Relaxed structures from a DFT study of the aqueous cleavage of the Si-Si bond of Si(OSiH3)3-SiH3 (a cluster model of silicon under its native oxide) by OH⁻; 3 further explicit waters

They can include metastable forms and fragments. Learned potentials proposed many of the starting structures.

The reactants' complex (19 H, 7 O and 5 Si atoms, charge -1, singlet), relaxed in B3LYP-D4 in a continuum of water:
31
pbc="F F F"
Si 1.928 -2.213 0.103
O 1.153 -0.799 0.486
Si -0.199 -0.201 1.2
O -0.068 1.429 1.187
Si 0.906 2.698 1.62
O -1.499 -0.574 0.312
Si -2.617 -1.451 -0.511
Si -0.41 -1.018 3.378
O -0.258 1.197 -2.715
O -1.865 2.437 -1.066
O 0.058 -1.386 -2.934
O 2.038 1.365 -1.454
H 2.761 -2.63 1.256
H 2.786 -1.955 -1.073
H 0.934 -3.268 -0.199
H 0.747 3.768 0.615
H 0.473 3.189 2.949
H 2.316 2.253 1.694
H -2.106 -2.819 -0.757
H -2.916 -0.781 -1.794
H -3.85 -1.526 0.308
H -1.7 -0.58 3.971
H 0.705 -0.516 4.222
H -0.367 -2.504 3.36
H -0.212 1.622 -3.583
H -1.258 1.971 -1.734
H -1.513 2.151 -0.208
H -0.069 -0.378 -2.868
H 1.011 -1.504 -3.045
H 1.93 0.695 -0.761
H 1.16 1.329 -1.96

The products' complex (19 H, 7 O and 5 Si atoms, charge -1, singlet), relaxed in B3LYP-D4 in a continuum of water:
31
pbc="F F F"
Si -0.183 -1.882 3.21
O 0.076 -0.524 2.321
Si 0.147 -0.039 0.747
O 1.645 0.593 0.538
Si 3.005 0.521 -0.378
O -0.885 1.235 0.623
Si -2.489 1.589 0.61
Si 0.326 3.309 -1.684
O -0.188 -1.217 -0.26
O 1.665 -3.116 -0.482
O -2.629 -2.289 -0.071
O -0.573 -0.715 -2.85
H -1.514 -2.462 2.899
H 0.861 -2.898 2.931
H -0.134 -1.504 4.642
H 3.47 1.903 -0.645
H 4.061 -0.213 0.361
H 2.743 -0.166 -1.666
H -2.644 3.04 0.864
H -3.192 0.825 1.671
H -3.084 1.254 -0.706
H 0.819 4.287 -2.688
H -1.155 3.364 -1.654
H 0.878 3.659 -0.356
H -0.415 -0.877 -1.877
H 0.965 -2.405 -0.414
H 2.16 -2.897 -1.284
H -2.733 -2.515 0.865
H -1.71 -1.9 -0.131
H 0.768 1.954 -2.085
H -0.063 0.084 -3.048

An intermediate (19 H, 7 O and 5 Si atoms, charge -1, singlet), relaxed in B3LYP-D4 in a continuum of water:
31
pbc="F F F"
Si 1.799 0.023 -2.882
O 0.656 -0.513 -1.857
Si 0.311 -0.464 -0.117
O -0.044 -0.398 1.664
Si -0.022 -1.645 2.726
O 0.909 -2.03 0.101
Si 1.258 -3.239 -0.952
Si -1.953 -0.184 -0.682
O 1.382 0.842 0.065
O -1.84 3.549 0.541
O -1.104 1.899 2.574
O 0.482 3.293 -0.997
H 3.182 -0.155 -2.358
H 1.629 1.464 -3.212
H 1.698 -0.743 -4.154
H -0.887 -2.779 2.307
H -0.565 -1.127 4.013
H 1.341 -2.168 3.002
H 1.57 -4.439 -0.136
H 0.107 -3.556 -1.834
H 2.44 -2.937 -1.797
H -2.908 -0.021 0.454
H -2.163 0.993 -1.576
H -2.438 -1.367 -1.458
H 0.833 2.433 -0.682
H -2.6 3.159 0.084
H -1.631 2.92 1.278
H -1.849 1.646 3.139
H -0.729 1.039 2.241
H -0.351 3.408 -0.487
H 1.487 1.097 0.993

An intermediate (19 H, 7 O and 5 Si atoms, charge -1, singlet), relaxed in B3LYP-D4 in a continuum of water:
31
pbc="F F F"
Si 2.489 1.261 -2.143
O 1.072 0.57 -1.631
Si -0.108 0.705 -0.516
O -0.918 2.085 -0.781
Si -2.262 2.984 -0.457
O -1.122 -0.544 -0.719
Si -1.87 -1.858 -0.064
Si -1.863 0.723 3.036
O 0.585 0.692 0.958
O 2.779 -0.915 1.311
O 1.154 -2.283 -2.512
O 1.91 -3.168 0.008
H 2.804 0.689 -3.469
H 2.32 2.73 -2.24
H 3.569 0.942 -1.179
H -2.12 3.649 0.859
H -2.378 4.007 -1.521
H -3.464 2.118 -0.457
H -0.997 -2.497 0.949
H -3.145 -1.444 0.565
H -2.143 -2.812 -1.162
H -3.198 1.099 2.405
H -1.925 1.674 4.226
H -2.326 -0.539 3.755
H -0.118 0.701 1.728
H 2.012 -0.298 1.223
H 3.494 -0.491 0.812
H 1.412 -2.617 -1.621
H 0.988 -1.337 -2.362
H 1.136 -3.463 0.511
H 2.232 -2.364 0.49
